Relaxed crystal structures

ScZr2In (I4/mmm), relaxed in r2SCAN:
{"group": "I4/mmm", "cell": {"a": 4.367, "c": 9.447}, "sites": [["Sc", "2a", 0, 0, 0], ["Zr", "4d", 0, 0.5, 0.25], ["In", "2b", 0, 0, 0.5]]}

ScZr2In (P4/mmm), relaxed in r2SCAN:
{"group": "P4/mmm", "cell": {"a": 4.443, "c": 4.551}, "sites": [["In", "1a", 0, 0, 0], ["Sc", "1c", 0.5, 0.5, 0], ["Zr", "2e", 0, 0.5, 0.5]]}

ScZr2In (I4/mmm), relaxed in PBEsol:
{"group": "I4/mmm", "cell": {"a": 4.322, "c": 9.258}, "sites": [["Sc", "2a", 0, 0, 0], ["Zr", "4d", 0, 0.5, 0.25], ["In", "2b", 0, 0, 0.5]]}

ScZr2In (P4/mmm), relaxed in PBEsol:
{"group": "P4/mmm", "cell": {"a": 4.387, "c": 4.469}, "sites": [["In", "1a", 0, 0, 0], ["Sc", "1c", 0.5, 0.5, 0], ["Zr", "2e", 0, 0.5, 0.5]]}

Li3ScBi2 (P-3m1), relaxed in r2SCAN:
{"group": "P-3m1", "cell": {"a": 4.564, "c": 7.018}, "sites": [["Li", "1a", 0, 0, 0], ["Li", "2d", "1/3", "2/3", 0.1554], ["Sc", "1b", 0, 0, 0.5], ["Bi", "2d", "1/3", "2/3", 0.7349]]}

Sc2NiAl8 (P4/mmm), relaxed in r2SCAN:
{"group": "P4/mmm", "cell": {"a": 4.111, "c": 10.694}, "sites": [["Sc", "2g", 0, 0, 0.311], ["Ni", "1a", 0, 0, 0], ["Al", "2e", 0, 0.5, 0.5], ["Al", "2h", 0.5, 0.5, 0.3071], ["Al", "4i", 0, 0.5, 0.1233]]}

Sc10Ge3Sb3 (P-62m), relaxed in r2SCAN:
{"group": "P-62m", "cell": {"a": 8.188, "c": 5.923}, "sites": [["Sc", "3f", 0.2435, 0, 0], ["Sc", "3g", 0.7585, 0, 0.5], ["Sc", "4h", "1/3", "2/3", 0.2406], ["Ge", "3f", 0.6134, 0, 0], ["Sb", "3g", 0.3937, 0, 0.5]]}

Sc12Ni5Pb (Immm), relaxed in r2SCAN:
{"group": "Immm", "cell": {"a": 8.745, "b": 8.829, "c": 9.243}, "sites": [["Sc", "8l", 0, 0.1973, 0.2164], ["Sc", "8m", 0.3021, 0, 0.3215], ["Sc", "8n", 0.2858, 0.1815, 0], ["Ni", "2a", 0, 0, 0], ["Ni", "4g", 0, 0.3583, 0], ["Ni", "4j", 0.5, 0, 0.1273], ["Pb", "2c", 0.5, 0.5, 0]]}

Sc10Ge3Sb3 (Amm2), relaxed in r2SCAN:
{"group": "Amm2", "cell": {"a": 5.925, "b": 14.209, "c": 8.174}, "sites": [["Sc", "2a", 0, 0, 0.2425], ["Sc", "4d", 0, 0.1264, 0.8899], ["Sc", "2b", 0.5, 0, 0.7548], ["Sc", "4e", 0.5, 0.1173, 0.1325], ["Sc", "8f", 0.2469, 0.3339, -0.0016], ["Sb", "2a", 0, 0, 0.6176], ["Ge", "4d", 0, 0.3049, 0.6983], ["Ge", "2b", 0.5, 0, 0.3959], ["Sb", "4e", 0.5, 0.195, 0.8079]]}
